Relaxed structures from a DFT study of gaseous RhCl3; name: rhodium trichloride

They can include metastable forms and fragments. An ion may have rearranged or come apart. Learned potentials proposed many of the starting structures.

The cation of RhCl3 (3 Cl and 1 Rh atoms, charge +1, quartet), relaxed in ωB97X-D3(BJ):
4
pbc="F F F"
Rh -0.149 -0.195 0.035
Cl -1.62 -0.055 -1.494
Cl 0.658 -1.199 1.728
Cl 1.111 1.45 -0.269

The anion of RhCl3 (3 Cl and 1 Rh atoms, charge -1, quartet), relaxed in ωB97X-D3(BJ):
4
pbc="F F F"
Rh 0.002 0.001 0.003
Cl 0.644 -2.191 0.515
Cl -2.246 0.632 0.189
Cl 1.6 1.558 -0.708
